Relaxed point defects in HfGeS3 (Pnma)

Each is one defect in a periodic cell, named by the atoms that it adds and removes. Nearby atoms may have rearranged, and its site needn't be the most stable one. Unless it was free, the lattice is the bulk crystal's, which may come from another functional.

Hf in place of one S atom (Ge12Hf13S35, charge -3, atomic moments summing to 0.6 μB), loosely relaxed in r2SCAN+rVV10:
60
Lattice="9.2854 3.6085 0 0 10.8256 0 0 0 13.7186" pbc="T T T"
S 6.355 4.497 0.065
S 6.349 8.113 0.052
S 6.323 11.731 0.053
Hf 1.504 4.517 0.679
Hf 1.507 8.106 0.677
Hf 1.572 0.902 0.925
S 9.168 9.925 1.476
S 9.193 6.328 1.557
S 9.196 13.512 1.554
Ge 3.845 2.653 2.262
Ge 3.8 9.993 2.257
Ge 4.034 6.296 2.372
S 2.538 8.066 2.941
S 2.522 4.543 2.951
S 7.219 4.517 3.928
S 7.229 8.119 3.941
S 7.228 11.723 3.871
Hf 3.013 11.74 4.473
Ge 8.658 6.306 4.721
Ge 8.64 9.922 4.727
Ge 8.616 13.529 4.684
S 4.412 2.803 5.137
S 4.414 9.855 5.131
S 4.459 6.318 5.328
Hf 5.863 11.732 6.019
Hf 5.991 4.399 6.162
Hf 5.97 8.255 6.155
S 1.505 0.908 6.524
S 1.586 4.512 6.66
S 1.589 8.128 6.662
S 7.554 6.326 6.878
S 7.606 9.98 6.923
S 7.616 13.481 6.897
Hf 3.23 10.002 7.344
Hf 3.222 2.631 7.359
Hf 3.167 6.327 7.498
S 4.776 11.727 8.319
S 4.708 4.485 8.351
S 4.703 8.141 8.365
Ge 0.503 4.484 8.802
Ge 0.519 8.164 8.815
Ge 0.532 0.89 9.086
S 1.979 2.685 9.616
S 2.001 9.956 9.629
S 1.894 6.31 9.66
S 6.815 2.719 10.785
S 6.801 6.306 10.792
S 6.771 9.929 10.759
Ge 5.355 4.506 11.526
Ge 5.34 8.114 11.527
Ge 5.347 11.747 11.526
S 0.218 4.501 12.197
S 0.226 8.124 12.189
S 0.319 0.887 12.315
Hf 7.921 9.931 13.014
Hf 7.962 6.295 13.056
Hf 7.969 13.543 13.056
S 3.065 9.935 13.646
S 3.063 2.691 13.662
S 3.103 6.309 13.663

Hf in place of one Ge atom (Ge11Hf13S36, charge +2), loosely relaxed in r2SCAN+rVV10:
60
Lattice="9.2854 3.6085 0 0 10.8256 0 0 0 13.7186" pbc="T T T"
S 6.301 4.501 0.218
S 6.311 8.116 0.206
S 6.309 11.708 0.2
Hf 1.552 0.891 0.77
Hf 1.525 4.52 0.782
Hf 1.526 8.087 0.782
S 9.192 6.307 1.63
S 9.2 9.915 1.619
S 9.193 13.521 1.629
Ge 4.128 2.703 2.224
Ge 4.127 9.901 2.222
Ge 4.112 6.3 2.258
S 2.665 4.492 3.014
S 2.668 8.111 3.013
S 2.688 11.715 2.991
S 7.185 4.498 3.961
S 7.163 8.113 3.978
S 7.15 11.759 3.98
Ge 8.787 13.524 4.145
Ge 8.774 6.319 4.153
Ge 8.667 9.945 4.527
S 4.575 2.718 5.422
S 4.63 6.301 5.445
S 4.574 9.925 5.419
S 1.751 0.896 6.289
Hf 6.126 4.502 6.3
Hf 6.133 8.13 6.291
Hf 6.105 11.713 6.3
S 1.625 4.573 6.613
S 1.644 8.067 6.611
S 7.719 9.94 6.944
S 7.749 6.259 7.184
S 7.757 13.575 7.194
Hf 3.146 2.764 7.517
Hf 3.151 9.873 7.535
Hf 3.159 6.32 7.57
Hf 0.151 0.9 8.041
S 4.694 4.467 8.442
S 4.717 8.163 8.432
S 4.649 11.735 8.406
Ge 0.442 4.636 8.745
Ge 0.446 7.998 8.74
S 1.46 2.533 9.413
S 1.465 10.096 9.422
S 1.949 6.319 9.716
S 6.688 2.706 10.896
S 6.684 6.298 10.896
S 6.731 9.914 10.888
Ge 5.249 4.501 11.733
Ge 5.277 8.131 11.712
Ge 5.279 11.697 11.703
S 0.205 4.481 12.325
S 0.202 8.129 12.328
S 0.194 0.893 12.354
Hf 7.859 6.306 13.08
Hf 7.899 9.912 13.098
Hf 7.856 13.523 13.08
S 3.087 2.706 13.7
S 3.103 6.306 13.716
S 3.087 9.905 13.701

Hf in place of one Ge atom (Ge11Hf13S36, charge +1, atomic moments summing to 0.6 μB), loosely relaxed in r2SCAN+rVV10:
60
Lattice="9.2854 3.6085 0 0 10.8256 0 0 0 13.7186" pbc="T T T"
S 3.114 6.307 0.015
S 6.298 4.497 0.204
S 6.316 8.119 0.188
S 6.304 11.71 0.184
Hf 1.549 0.892 0.755
Hf 1.517 4.524 0.764
Hf 1.519 8.082 0.765
S 9.194 6.307 1.619
S 9.194 9.914 1.589
S 9.195 13.522 1.62
Ge 4.108 2.711 2.27
Ge 4.086 6.3 2.331
Ge 4.11 9.898 2.266
S 2.621 4.49 3.019
S 2.629 8.115 3.02
S 2.666 11.716 2.989
S 7.218 4.497 3.994
S 7.189 8.113 4
S 7.176 11.755 3.997
Ge 8.779 6.327 4.212
Ge 8.795 13.512 4.197
Ge 8.662 9.943 4.678
S 4.557 2.742 5.417
S 4.608 6.275 5.418
S 4.583 9.925 5.411
S 1.745 0.893 6.251
Hf 6.119 8.074 6.297
Hf 6.101 11.763 6.3
Hf 6.179 4.509 6.354
S 1.627 4.579 6.608
S 1.646 8.063 6.598
S 7.691 9.932 6.975
S 7.78 6.311 7.18
S 7.768 13.529 7.206
Hf 3.143 2.756 7.495
Hf 3.182 6.317 7.544
Hf 3.148 9.882 7.502
Hf 0.109 0.899 7.97
S 4.714 8.167 8.428
S 4.649 11.736 8.406
S 4.703 4.459 8.453
Ge 0.459 4.629 8.745
Ge 0.467 8.011 8.736
S 1.459 2.517 9.383
S 1.475 10.11 9.392
S 1.974 6.318 9.699
S 6.694 2.705 10.889
S 6.688 6.296 10.889
S 6.73 9.918 10.873
Ge 5.248 4.499 11.708
Ge 5.279 8.131 11.689
Ge 5.275 11.701 11.679
S 0.194 0.89 12.338
S 0.197 4.478 12.306
S 0.204 8.136 12.305
Hf 7.863 6.3 13.081
Hf 7.904 9.921 13.087
Hf 7.862 13.522 13.081
S 3.093 2.71 13.709
S 3.09 9.902 13.708

Ge in place of one S atom (Ge13Hf12S35, charge -2), loosely relaxed in r2SCAN+rVV10:
60
Lattice="9.2854 3.6085 0 0 10.8256 0 0 0 13.7186" pbc="T T T"
S 6.203 4.517 0.123
S 6.196 8.127 0.097
S 6.195 11.726 0.1
Hf 1.436 0.905 0.719
Hf 1.388 4.503 0.654
Hf 1.39 8.135 0.656
S 9.067 9.931 1.449
S 9.044 6.373 1.484
S 9.047 13.489 1.487
Ge 3.889 6.321 2.255
Ge 3.711 2.608 2.362
Ge 3.695 10.058 2.381
S 2.401 4.573 2.952
S 2.404 8.074 2.955
Ge 2.024 0.93 3.286
S 7.282 4.505 3.856
S 7.263 8.133 3.9
S 7.237 11.695 3.875
Ge 8.806 13.56 4.411
Ge 8.817 6.254 4.458
Ge 8.719 9.925 4.585
S 4.611 2.713 5.344
S 4.615 6.296 5.333
S 4.61 9.919 5.34
Hf 6.218 8.122 6.143
Hf 6.219 11.736 6.136
Hf 6.238 4.485 6.165
S 1.728 0.894 6.775
S 1.722 4.498 6.767
S 7.824 6.308 6.84
S 1.724 8.117 6.771
S 7.851 13.522 6.832
S 7.807 9.931 6.906
Hf 3.327 2.696 7.518
Hf 3.323 6.312 7.515
Hf 3.342 9.921 7.512
S 4.914 4.512 8.332
S 4.901 8.097 8.34
S 4.909 11.725 8.335
Ge 0.737 4.494 9.032
Ge 0.745 8.129 9.04
Ge 0.771 0.892 9.051
S 2.204 2.711 9.795
S 2.179 6.307 9.777
S 2.209 9.913 9.795
S 6.571 2.707 10.829
S 6.581 6.332 10.825
S 6.582 9.933 10.807
Ge 5.169 4.521 11.637
Ge 5.154 8.132 11.635
Ge 5.146 11.731 11.643
S 0.059 0.904 12.198
S 0.086 4.515 12.171
S 0.081 8.127 12.176
Hf 7.811 6.294 13.028
Hf 7.76 9.929 13.008
Hf 7.8 13.567 13.031
S 2.971 2.715 13.639
S 2.982 6.324 13.646
S 2.976 9.929 13.652

Ge in place of one S atom (Ge13Hf12S35, charge -1, atomic moments summing to 0.6 μB), loosely relaxed in r2SCAN+rVV10:
60
Lattice="9.2854 3.6085 0 0 10.8256 0 0 0 13.7186" pbc="T T T"
S 6.212 4.524 0.113
S 6.201 8.115 0.106
S 6.202 11.735 0.111
Hf 1.444 0.908 0.723
Hf 1.379 4.512 0.659
Hf 1.38 8.126 0.658
S 9.081 6.335 1.485
S 9.068 9.93 1.463
S 9.08 13.527 1.488
Ge 3.805 2.668 2.134
Ge 3.792 9.984 2.134
Ge 3.925 6.325 2.165
S 2.469 4.554 2.902
S 2.467 8.092 2.904
Ge 2.278 0.915 3.269
S 7.308 4.503 3.911
S 7.285 8.12 3.915
S 7.271 11.71 3.911
Ge 8.769 6.297 4.625
Ge 8.738 9.921 4.635
Ge 8.768 13.524 4.6
S 4.589 6.304 5.335
S 4.588 2.702 5.352
S 4.58 9.922 5.353
Hf 6.183 8.121 6.149
Hf 6.19 4.494 6.162
Hf 6.189 11.722 6.161
S 1.693 0.894 6.799
S 1.694 4.497 6.768
S 1.7 8.117 6.771
S 7.773 6.312 6.915
S 7.78 9.92 6.926
S 7.79 13.524 6.911
Hf 3.295 2.702 7.536
Hf 3.291 6.309 7.523
Hf 3.304 9.922 7.537
S 4.882 4.509 8.343
S 4.875 8.1 8.344
S 4.882 11.726 8.349
Ge 0.714 4.498 9.035
Ge 0.718 8.119 9.037
Ge 0.733 0.895 9.067
S 2.175 2.711 9.802
S 2.158 6.308 9.782
S 2.176 9.911 9.804
S 6.597 2.719 10.825
S 6.61 6.326 10.816
S 6.578 9.936 10.814
Ge 5.176 4.526 11.627
Ge 5.164 8.118 11.628
Ge 5.158 11.747 11.635
S 0.106 0.905 12.211
S 0.081 4.52 12.172
S 0.067 8.123 12.179
Hf 7.807 6.316 13.016
Hf 7.764 9.926 13.01
Hf 7.797 13.558 13.027
S 2.965 2.73 13.564
S 2.964 6.322 13.598
S 2.966 9.916 13.563

Ge in place of one Hf atom (Ge13Hf11S36, charge -2), loosely relaxed in r2SCAN+rVV10:
60
Lattice="9.2854 3.6085 0 0 10.8256 0 0 0 13.7186" pbc="T T T"
S 6.26 4.524 0.13
S 6.261 8.113 0.129
S 6.247 11.726 0.145
Ge 1.48 0.905 0.695
Hf 1.473 4.46 0.67
Hf 1.47 8.169 0.681
S 9.129 6.34 1.441
S 9.143 9.921 1.477
S 9.117 13.51 1.461
Ge 4.041 2.718 2.112
Ge 3.98 6.321 2.127
Ge 4.031 9.907 2.155
S 2.562 4.512 2.911
S 2.538 8.109 2.928
S 2.661 11.733 2.925
S 7.123 4.516 3.832
S 7.132 8.114 3.84
S 7.11 11.719 3.828
Ge 8.615 13.531 4.415
Ge 8.625 6.31 4.466
Ge 8.613 9.928 4.453
S 4.493 2.705 5.354
S 4.494 6.315 5.354
S 4.493 9.919 5.354
Hf 6.103 11.723 6.149
Hf 6.112 4.497 6.152
Hf 6.11 8.122 6.152
S 1.63 0.9 6.842
S 7.72 6.315 6.827
S 7.722 9.927 6.83
S 7.723 13.526 6.815
S 1.625 4.511 6.858
S 1.626 8.115 6.858
Hf 3.217 2.695 7.534
Hf 3.237 6.315 7.544
Hf 3.217 9.937 7.534
S 4.842 4.501 8.339
S 4.842 8.123 8.341
S 4.845 11.726 8.342
Ge 0.706 4.506 9.236
Ge 0.709 8.119 9.227
Ge 0.672 0.895 9.325
S 2.191 2.707 9.869
S 2.195 6.316 9.863
S 2.195 9.919 9.869
S 6.592 6.333 10.82
S 6.532 2.69 10.86
S 6.594 9.938 10.86
Ge 5.162 4.525 11.692
Ge 5.178 8.127 11.659
Ge 5.128 11.712 11.716
S 0.062 0.889 12.107
S 0.121 4.531 12.169
S 0.116 8.116 12.18
Hf 7.853 6.3 12.998
Hf 7.838 13.546 13.023
Hf 7.817 9.925 13.057
S 3.108 2.821 13.604
S 3.016 6.323 13.608
S 3.123 9.805 13.643

Ge in place of one Hf atom (Ge13Hf11S36, charge -1, atomic moments summing to 0.7 μB), relaxed in r2SCAN+rVV10:
60
Lattice="9.2854 3.6085 0 0 10.8256 0 0 0 13.7186" pbc="T T T"
S 6.225 4.514 0.108
S 6.248 8.113 0.136
S 6.246 11.735 0.12
Ge 1.401 0.908 0.711
Hf 1.459 4.471 0.685
Hf 1.462 8.157 0.691
S 9.141 6.295 1.485
S 9.144 9.926 1.496
S 9.146 13.556 1.49
Ge 4.021 2.709 2.131
Ge 4.023 9.922 2.142
Ge 3.995 6.314 2.174
S 2.558 4.507 2.928
S 2.559 8.118 2.934
S 2.579 11.729 2.872
S 7.149 4.509 3.857
S 7.161 8.114 3.853
S 7.16 11.729 3.858
Ge 8.642 6.306 4.519
Ge 8.635 9.923 4.531
Ge 8.64 13.54 4.519
S 4.489 2.701 5.348
S 4.489 6.311 5.348
S 4.492 9.927 5.346
Hf 6.102 4.503 6.144
Hf 6.101 8.115 6.139
Hf 6.1 11.728 6.146
S 1.62 0.898 6.83
S 1.625 4.509 6.83
S 7.704 6.314 6.85
S 1.622 8.117 6.83
S 7.705 9.923 6.853
S 7.709 13.532 6.853
Hf 3.228 2.705 7.548
Hf 3.231 6.318 7.546
Hf 3.229 9.923 7.547
S 4.834 4.508 8.343
S 4.838 8.119 8.34
S 4.836 11.724 8.347
Ge 0.679 0.899 9.14
Ge 0.684 4.508 9.138
Ge 0.682 8.117 9.139
S 2.155 2.705 9.832
S 2.156 6.315 9.832
S 2.155 9.92 9.832
S 6.646 2.708 10.824
S 6.642 6.32 10.819
S 6.64 9.92 10.838
Ge 5.204 4.51 11.608
Ge 5.207 8.126 11.64
Ge 5.206 11.731 11.629
S 0.145 0.904 12.244
S 0.123 4.516 12.205
S 0.121 8.117 12.21
Hf 7.831 6.298 13.027
Hf 7.833 13.547 13.04
Hf 7.831 9.92 13.053
S 3.023 2.713 13.631
S 3.023 6.317 13.635
S 3.034 9.922 13.643
